Relaxed structures: Im-3m Na(110) on Pnma Pt2Ge3(201)

12 cells of Na(110) on 2 of Pt2Ge3(201), with [1-1-3] along [010]; the film is strained by −0.8% and −4.2% in the plane and +1.8% along its normal. The learned potential PET-MAD placed the film on the substrate, for up to three pairs of terminations. DFT then relaxed up to 6 Å on each side of the interface, with the rest of the substrate held and the rest of the film rigid, and the same atoms of each slab alone.

The interface (Ge72Na48Pt48), relaxed in r2SCAN+rVV10:
168
Lattice="-6.8681 0 0 -3.4341 -20.543 0 0 0 38.4" pbc="T T F"
Ge -4.293 -3.608 6.686
Ge -0.859 -3.608 6.686
Ge -7.731 -14.285 7.657
Ge -4.297 -14.285 7.657
Ge -7.727 -10.801 7.658
Ge -4.293 -10.801 7.658
Pt -6.009 -2.013 7.704
Pt -2.575 -2.013 7.704
Ge -9.446 -18.201 8.029
Ge -6.012 -18.201 8.029
Pt -6.012 -12.503 8.226
Pt -2.578 -12.503 8.226
Ge -6.004 -7.538 8.255
Ge -2.57 -7.538 8.255
Pt -7.723 -5.804 8.387
Pt -4.289 -5.804 8.387
Pt -7.728 -16.487 8.913
Pt -4.294 -16.487 8.913
Ge -6.006 -4.1 8.965
Ge -2.572 -4.1 8.965
Pt -6.011 -9.735 9.335
Pt -2.577 -9.735 9.335
Ge -4.291 -1.589 9.53
Ge -0.857 -1.589 9.53
Pt -9.443 -20.286 9.743
Pt -6.009 -20.286 9.743
Ge -7.725 -18.609 10.242
Ge -4.291 -18.609 10.242
Pt -7.727 -13.735 10.22
Pt -4.293 -13.735 10.22
Ge -9.443 -15.63 10.583
Ge -6.009 -15.63 10.583
Ge -6.01 -11.927 10.687
Ge -2.575 -11.927 10.687
Pt -4.291 -3.792 10.798
Pt -0.857 -3.792 10.798
Ge -7.726 -6.449 10.924
Ge -4.292 -6.449 10.924
Ge -7.727 -8.967 10.982
Ge -4.293 -8.967 10.982
Ge -6.01 -0.35 12.231
Ge -2.576 -0.35 12.231
Ge -6.01 -2.856 12.301
Ge -2.576 -2.856 12.301
Pt -6.01 -5.472 12.531
Pt -2.576 -5.472 12.531
Ge -7.727 -17.928 12.555
Ge -4.293 -17.928 12.555
Ge -7.727 -14.229 12.631
Ge -4.293 -14.229 12.631
Pt -9.444 -16.148 13.065
Pt -6.01 -16.148 13.065
Ge -6.01 -11.305 13.133
Ge -2.576 -11.305 13.133
Pt -7.727 -9.529 13.445
Pt -4.293 -9.529 13.445
Ge -6.01 -7.676 13.705
Ge -2.576 -7.676 13.705
Pt -7.727 -20.112 13.857
Pt -4.293 -20.112 13.857
Pt -6.01 -13.478 14.344
Pt -2.576 -13.478 14.344
Ge -7.727 -5.371 14.495
Ge -4.293 -5.371 14.495
Pt -6.01 -3.519 14.756
Pt -2.576 -3.519 14.756
Pt -7.727 -17.442 15.136
Pt -4.293 -17.442 15.136
Ge -4.293 -1.742 15.068
Ge -0.858 -1.742 15.068
Ge -9.444 -19.361 15.57
Ge -6.01 -19.361 15.57
Ge -9.444 -15.663 15.646
Ge -6.01 -15.663 15.646
Pt -7.727 -7.575 15.67
Pt -4.293 -7.575 15.67
Ge -4.328 -10.336 15.77
Ge -7.688 -10.166 15.906
Ge -4.311 -12.783 16.024
Ge -7.701 -12.68 16.008
Ge -6.019 -6.544 17.217
Ge -2.576 -4.144 17.161
Ge -2.571 -6.656 17.267
Ge -6.02 -3.968 17.321
Pt -2.73 -9.32 17.36
Pt -5.824 -9.25 17.41
Ge -7.747 -18.108 17.535
Ge -0.891 -1.151 17.492
Ge -4.282 -1.142 17.517
Ge -4.286 -17.921 17.682
Pt -9.526 -19.872 17.972
Pt -5.957 -19.874 18.013
Ge -6.04 -15.117 17.97
Ge -2.534 -14.925 18.014
Pt -4.423 -13.389 18.496
Pt -7.576 -13.309 18.476
Ge -2.594 -11.628 18.452
Ge -5.956 -11.363 18.83
Pt -4.122 -3.336 18.906
Pt -1.052 -3.24 18.874
Ge -7.737 -9.073 18.993
Pt -6.198 -17.197 19.277
Pt -9.258 -17.099 19.288
Ge -4.301 -8.776 19.415
Pt -6.238 -7.21 19.696
Pt -2.369 -7.259 19.81
Ge -4.279 -5.63 19.796
Pt -4.453 -0.632 19.934
Pt -0.706 -0.624 20.035
Ge -4.323 -15.589 20.139
Ge -7.759 -5.339 20.051
Ge -7.669 -15.401 20.248
Pt -7.956 -11.078 20.418
Pt -4.002 -11.074 20.459
Ge -6.008 -2.603 20.535
Ge -6.055 -19.542 20.552
Ge -9.427 -19.344 20.553
Ge -2.611 -2.15 20.737
Na -5.971 -13.23 21.281
Na -2.603 -13.509 21.43
Ge -5.99 -9.828 21.474
Ge -2.489 -9.434 21.61
Na -4.316 -17.608 22.123
Na -7.676 -17.578 22.239
Na -4.383 -7.371 22.342
Na -4.218 -4.022 22.416
Na -7.661 -7.25 22.512
Na -0.863 -3.627 22.706
Na -5.03 -0.716 22.781
Na -1.564 -0.321 22.963
Na -7.646 -11.092 23.486
Na -4.152 -11.028 23.477
Na -4.928 -14.855 24.468
Na -5.918 -8.313 25.733
Na -2.8 -6.136 25.709
Na -4.114 -18.184 25.803
Na -7.839 -16.376 25.808
Na -6.346 -4.78 25.79
Na -3.307 -2.683 25.787
Na -7.312 -19.762 25.883
Na -8.965 -13.202 25.887
Na -2.379 -9.562 26.044
Na -6.937 -1.239 26.034
Na -5.645 -11.909 26.273
Na -9.273 -19.163 28.86
Na -6.125 -17.451 28.86
Na -2.977 -15.739 28.86
Na -6.697 -14.027 28.86
Na -3.55 -12.315 28.86
Na -7.27 -10.603 28.86
Na -4.122 -8.891 28.86
Na -7.842 -7.179 28.86
Na -4.694 -5.467 28.86
Na -1.546 -3.756 28.86
Na -5.267 -2.043 28.86
Na -2.119 -0.332 28.86
Na -7.413 -20.017 31.808
Na -4.265 -18.305 31.808
Na -7.985 -16.593 31.808
Na -4.837 -14.881 31.808
Na -8.557 -13.169 31.808
Na -5.41 -11.457 31.808
Na -2.262 -9.745 31.808
Na -5.982 -8.033 31.808
Na -2.834 -6.321 31.808
Na -6.554 -4.609 31.808
Na -3.406 -2.897 31.808
Na -0.258 -1.185 31.808

The strained slab of Im-3m Na(110) alone (Na48), relaxed in r2SCAN+rVV10:
48
Lattice="-6.8681 0 0 -3.4341 -20.543 0 0 0 22.4" pbc="T T F"
Na -9.282 -19.116 6.768
Na -6.134 -17.405 6.768
Na -2.986 -15.693 6.768
Na -6.706 -13.981 6.768
Na -3.558 -12.269 6.768
Na -7.279 -10.557 6.768
Na -4.131 -8.845 6.768
Na -7.851 -7.133 6.768
Na -4.703 -5.421 6.768
Na -1.555 -3.709 6.768
Na -5.276 -1.997 6.768
Na -2.128 -0.285 6.768
Na -7.422 -19.972 9.713
Na -4.274 -18.26 9.713
Na -7.994 -16.549 9.713
Na -4.846 -14.837 9.713
Na -8.567 -13.125 9.713
Na -5.419 -11.413 9.713
Na -2.271 -9.701 9.713
Na -5.991 -7.989 9.713
Na -2.843 -6.277 9.713
Na -6.563 -4.565 9.713
Na -3.416 -2.853 9.713
Na -0.268 -1.141 9.713
Na -9.279 -19.121 12.685
Na -6.131 -17.409 12.685
Na -2.983 -15.697 12.685
Na -6.704 -13.985 12.685
Na -3.556 -12.273 12.685
Na -7.276 -10.561 12.685
Na -4.128 -8.849 12.685
Na -7.848 -7.137 12.685
Na -4.7 -5.425 12.685
Na -1.552 -3.713 12.685
Na -5.273 -2.002 12.685
Na -2.125 -0.29 12.685
Na -7.419 -19.974 15.632
Na -4.271 -18.263 15.632
Na -7.991 -16.551 15.632
Na -4.843 -14.839 15.632
Na -8.564 -13.127 15.632
Na -5.416 -11.415 15.632
Na -2.268 -9.703 15.632
Na -5.988 -7.991 15.632
Na -2.84 -6.279 15.632
Na -6.56 -4.567 15.632
Na -3.412 -2.855 15.632
Na -0.265 -1.143 15.632

The interface (Ge72Na48Pt48), relaxed in r2SCAN+rVV10:
168
Lattice="-6.8681 0 0 -3.4341 -20.543 0 0 0 38.4" pbc="T T F"
Ge -9.719 -20.084 6.757
Ge -6.285 -20.084 6.757
Ge -7.728 -14.239 7.557
Ge -4.293 -14.239 7.557
Ge -7.726 -10.782 7.595
Ge -4.292 -10.782 7.595
Pt -5.991 -1.756 7.711
Pt -2.557 -1.756 7.711
Ge -9.447 -17.959 7.917
Ge -6.013 -17.959 7.917
Pt -6.011 -12.49 8.157
Pt -2.577 -12.49 8.157
Ge -5.996 -7.545 8.243
Ge -2.562 -7.545 8.243
Pt -7.715 -5.864 8.562
Pt -4.281 -5.864 8.562
Ge -5.994 -4.011 8.606
Ge -2.56 -4.011 8.606
Pt -7.729 -16.424 8.845
Pt -4.295 -16.424 8.845
Pt -6.01 -9.758 9.275
Pt -2.576 -9.758 9.275
Ge -4.283 -1.63 9.469
Ge -0.849 -1.63 9.469
Pt -9.47 -20.219 9.733
Pt -6.036 -20.219 9.733
Pt -7.729 -13.731 10.145
Pt -4.295 -13.731 10.145
Ge -7.748 -18.569 10.161
Ge -4.314 -18.569 10.161
Ge -9.447 -15.594 10.546
Ge -6.013 -15.594 10.546
Ge -6.012 -11.934 10.628
Ge -2.578 -11.934 10.628
Pt -4.288 -3.811 10.664
Pt -0.854 -3.811 10.664
Ge -7.726 -8.974 10.921
Ge -4.292 -8.974 10.921
Ge -7.725 -6.459 10.943
Ge -4.291 -6.459 10.943
Ge -6.01 -2.856 12.234
Ge -2.576 -2.856 12.234
Ge -6.01 -0.35 12.164
Ge -2.576 -0.35 12.164
Ge -7.727 -17.928 12.489
Ge -4.293 -17.928 12.489
Pt -6.01 -5.472 12.464
Pt -2.576 -5.472 12.464
Ge -7.727 -14.229 12.564
Ge -4.293 -14.229 12.564
Pt -9.444 -16.148 12.998
Pt -6.01 -16.148 12.998
Ge -6.01 -11.305 13.066
Ge -2.576 -11.305 13.066
Pt -7.727 -9.529 13.378
Pt -4.293 -9.529 13.378
Ge -6.01 -7.676 13.639
Ge -2.576 -7.676 13.639
Pt -7.727 -20.112 13.79
Pt -4.293 -20.112 13.79
Pt -6.01 -13.478 14.277
Pt -2.576 -13.478 14.277
Ge -7.727 -5.371 14.429
Ge -4.293 -5.371 14.429
Pt -6.01 -3.519 14.689
Pt -2.576 -3.519 14.689
Ge -4.293 -1.742 15.002
Ge -0.858 -1.742 15.002
Pt -7.727 -17.442 15.069
Pt -4.293 -17.442 15.069
Ge -9.444 -19.361 15.504
Ge -6.01 -19.361 15.504
Ge -9.444 -15.663 15.579
Ge -6.01 -15.663 15.579
Pt -7.727 -7.575 15.603
Pt -4.293 -7.575 15.603
Ge -4.332 -10.231 15.826
Ge -4.311 -12.738 15.947
Ge -7.707 -12.638 15.872
Ge -7.713 -10.144 15.88
Ge -6.021 -6.553 17.123
Ge -2.576 -6.616 17.113
Ge -2.551 -4.129 17.077
Ge -6.037 -3.983 17.237
Pt -2.666 -9.229 17.404
Ge -0.874 -1.126 17.423
Ge -7.73 -18.071 17.47
Pt -5.944 -9.201 17.454
Ge -4.265 -1.139 17.465
Ge -4.279 -17.946 17.596
Pt -9.491 -19.871 17.904
Ge -6.127 -15.101 17.933
Ge -9.317 -14.966 17.936
Pt -5.964 -19.863 17.959
Pt -7.603 -13.211 18.274
Pt -4.374 -13.407 18.36
Ge -2.592 -11.479 18.47
Ge -5.97 -11.341 18.762
Pt -4.118 -3.342 18.811
Pt -1.044 -3.239 18.78
Pt -6.198 -17.195 19.263
Pt -9.234 -17.13 19.252
Ge -7.78 -9.157 19.344
Ge -4.321 -8.859 19.509
Pt -2.393 -7.162 19.54
Ge -4.364 -5.684 19.531
Pt -6.307 -7.173 19.584
Ge -4.287 -15.704 19.919
Pt -0.684 -0.664 19.933
Pt -4.474 -0.635 19.895
Ge -0.946 -5.298 20.114
Pt -4.134 -11.187 20.426
Ge -5.953 -2.661 20.426
Ge -6.042 -19.599 20.528
Ge -9.489 -19.351 20.512
Pt -7.853 -11.303 20.476
Ge -2.584 -2.159 20.624
Ge -8.086 -13.766 20.715
Ge -7.639 -16.212 21.009
Ge -3.696 -13.564 21.013
Na -6.041 -9.608 22.022
Na -2.591 -8.773 21.983
Na -3.434 -4.719 22.097
Na -4.809 -17.417 22.164
Na -6.441 -6.402 22.483
Na -5.987 -12.886 22.601
Na -0.684 -3.298 22.707
Na -7.89 -18.552 22.801
Na -4.448 -1.401 22.789
Na -0.971 -0.077 22.831
Na -2.461 -11.739 22.986
Na -9.27 -15.175 23.151
Na -6.784 -16.071 25.49
Na -7.981 -9.189 25.593
Na -4.816 -7.407 25.577
Na -1.71 -5.778 25.554
Na -5.444 -4.015 25.624
Na -3.205 -17.712 25.741
Na -4.44 -10.773 25.741
Na -6.296 -19.506 25.84
Na -2.33 -2.357 25.788
Na -3.894 -14.177 25.943
Na -7.542 -12.669 25.941
Na -6.048 -0.593 25.914
Na -4.479 -20.276 28.733
Na -8.199 -18.564 28.733
Na -5.051 -16.852 28.733
Na -8.771 -15.14 28.733
Na -5.623 -13.428 28.733
Na -2.476 -11.716 28.733
Na -6.196 -10.005 28.733
Na -3.048 -8.293 28.733
Na -6.768 -6.581 28.733
Na -3.62 -4.869 28.733
Na -7.34 -3.157 28.733
Na -4.193 -1.445 28.733
Na -6.339 -19.418 31.681
Na -3.191 -17.706 31.681
Na -6.911 -15.994 31.681
Na -3.763 -14.282 31.681
Na -7.483 -12.57 31.681
Na -4.335 -10.858 31.681
Na -8.056 -9.146 31.681
Na -4.908 -7.434 31.681
Na -1.76 -5.723 31.681
Na -5.48 -4.011 31.681
Na -2.332 -2.299 31.681
Na -6.053 -0.587 31.681

The interface (Ge72Na48Pt48), relaxed in r2SCAN+rVV10:
168
Lattice="-6.8681 0 0 -3.4341 -20.543 0 0 0 38.4" pbc="T T F"
Ge -7.75 -5.393 6.583
Ge -4.316 -5.393 6.583
Pt -4.292 -0.407 6.742
Pt -0.857 -0.407 6.742
Ge -4.291 -2.887 6.871
Ge -0.857 -2.887 6.871
Ge -9.445 -19.723 7.837
Ge -6.011 -19.723 7.837
Ge -9.442 -17.283 8.113
Ge -6.008 -17.283 8.113
Ge -7.726 -10.652 8.188
Ge -4.293 -10.652 8.188
Ge -7.729 -14.069 8.306
Ge -4.295 -14.069 8.306
Pt -6.01 -1.848 8.41
Pt -2.576 -1.848 8.41
Pt -6.011 -12.366 8.91
Pt -2.576 -12.366 8.91
Ge -6.008 -7.542 9.057
Ge -2.574 -7.542 9.057
Pt -7.727 -5.812 9.115
Pt -4.293 -5.812 9.115
Pt -7.725 -16.337 9.536
Pt -4.291 -16.337 9.536
Ge -6.007 -4.017 9.486
Ge -2.573 -4.017 9.486
Pt -6.013 -9.739 10.056
Pt -2.579 -9.739 10.056
Ge -4.291 -1.632 10.292
Ge -0.857 -1.632 10.292
Pt -9.444 -20.272 10.441
Pt -6.011 -20.272 10.441
Ge -7.725 -18.517 10.797
Ge -4.291 -18.517 10.797
Pt -7.725 -13.703 10.894
Pt -4.291 -13.703 10.894
Ge -9.44 -15.586 11.295
Ge -6.006 -15.586 11.295
Ge -6.008 -11.912 11.371
Ge -2.574 -11.912 11.371
Pt -4.292 -3.852 11.44
Pt -0.858 -3.852 11.44
Ge -7.727 -6.462 11.645
Ge -4.293 -6.462 11.645
Ge -7.728 -8.962 11.677
Ge -4.294 -8.962 11.677
Ge -6.01 -0.35 12.901
Ge -2.576 -0.35 12.901
Ge -6.01 -2.856 12.971
Ge -2.576 -2.856 12.971
Ge -7.727 -17.928 13.225
Ge -4.293 -17.928 13.225
Pt -6.01 -5.472 13.201
Pt -2.576 -5.472 13.201
Ge -7.727 -14.229 13.3
Ge -4.293 -14.229 13.3
Pt -9.444 -16.148 13.735
Pt -6.01 -16.148 13.735
Ge -6.01 -11.305 13.803
Ge -2.576 -11.305 13.803
Pt -7.727 -9.529 14.115
Pt -4.293 -9.529 14.115
Ge -6.01 -7.676 14.375
Ge -2.576 -7.676 14.375
Pt -7.727 -20.112 14.527
Pt -4.293 -20.112 14.527
Pt -6.01 -13.478 15.014
Pt -2.576 -13.478 15.014
Ge -7.727 -5.371 15.165
Ge -4.293 -5.371 15.165
Pt -6.01 -3.519 15.426
Pt -2.576 -3.519 15.426
Ge -4.293 -1.742 15.738
Ge -0.858 -1.742 15.738
Pt -7.793 -17.424 15.805
Pt -4.246 -17.4 15.861
Ge -9.463 -19.37 16.207
Ge -5.994 -19.295 16.215
Ge -6.036 -15.677 16.328
Pt -7.684 -7.567 16.327
Pt -4.338 -7.59 16.312
Ge -9.438 -15.602 16.399
Ge -7.715 -12.656 16.599
Ge -4.313 -12.66 16.599
Ge -7.748 -10.181 16.585
Ge -4.321 -10.171 16.603
Ge -2.59 -6.665 17.793
Ge -2.567 -4.172 17.805
Ge -5.98 -6.504 17.852
Ge -5.952 -3.962 17.978
Pt -6.073 -9.148 18.121
Ge -0.863 -1.196 18.149
Ge -4.261 -1.091 18.122
Ge -7.743 -18.041 18.227
Pt -2.571 -9.335 18.213
Ge -4.27 -17.876 18.381
Pt -9.47 -19.892 18.582
Pt -5.952 -19.912 18.62
Ge -6.1 -15.167 18.775
Ge -2.584 -14.914 18.835
Pt -4.554 -13.251 19.01
Pt -7.577 -13.168 19.042
Ge -2.67 -11.681 19.084
Ge -6.057 -11.273 19.316
Pt -1.006 -3.376 19.549
Pt -4.041 -3.23 19.513
Pt -6.142 -17.325 19.934
Pt -9.315 -17.187 19.924
Ge -4.375 -9.324 20.206
Pt -2.885 -7.264 20.166
Ge -7.699 -8.812 20.277
Pt -5.773 -7.158 20.256
Ge -7.814 -5.735 20.311
Pt -4.439 -0.654 20.611
Pt -0.651 -0.642 20.586
Ge -4.246 -5.343 20.717
Ge -5.986 -19.597 21.146
Ge -9.396 -19.362 21.151
Ge -5.964 -2.649 21.165
Na -4.338 -15.295 21.256
Na -7.754 -14.916 21.35
Ge -2.503 -2.141 21.324
Na -4.795 -11.98 21.907
Na -8.31 -11.295 21.861
Na -7.663 -17.627 22.696
Na -5.953 -8.7 22.808
Na -4.32 -17.993 22.949
Na -6.595 -5.045 22.878
Na -2.593 -7.584 22.96
Na -3.528 -3.926 23.262
Na -0.508 -1.289 23.398
Na -4.028 -0.48 23.44
Na -3.205 -13.19 25.08
Na -6.368 -14.891 25.242
Na -7.024 -11.441 25.612
Na -3.906 -9.849 25.783
Na -2.764 -16.45 25.93
Na -4.656 -6.408 25.927
Na -6.079 -18.365 26.046
Na -7.71 -8.095 26.03
Na -1.518 -4.754 26.016
Na -9.36 -19.879 26.104
Na -5.38 -2.907 26.06
Na -2.189 -1.333 26.277
Na -4.211 -19.18 28.904
Na -7.931 -17.468 28.904
Na -4.783 -15.756 28.904
Na -8.504 -14.044 28.904
Na -5.356 -12.332 28.904
Na -2.208 -10.621 28.904
Na -5.928 -8.909 28.904
Na -2.78 -7.197 28.904
Na -6.5 -5.485 28.904
Na -3.353 -3.773 28.904
Na -7.073 -2.061 28.904
Na -3.925 -0.349 28.904
Na -9.219 -20.034 31.851
Na -6.071 -18.322 31.851
Na -2.923 -16.61 31.851
Na -6.644 -14.898 31.851
Na -3.495 -13.186 31.851
Na -7.216 -11.474 31.851
Na -4.068 -9.762 31.851
Na -7.788 -8.051 31.851
Na -4.64 -6.339 31.851
Na -1.492 -4.627 31.851
Na -5.213 -2.915 31.851
Na -2.065 -1.203 31.851
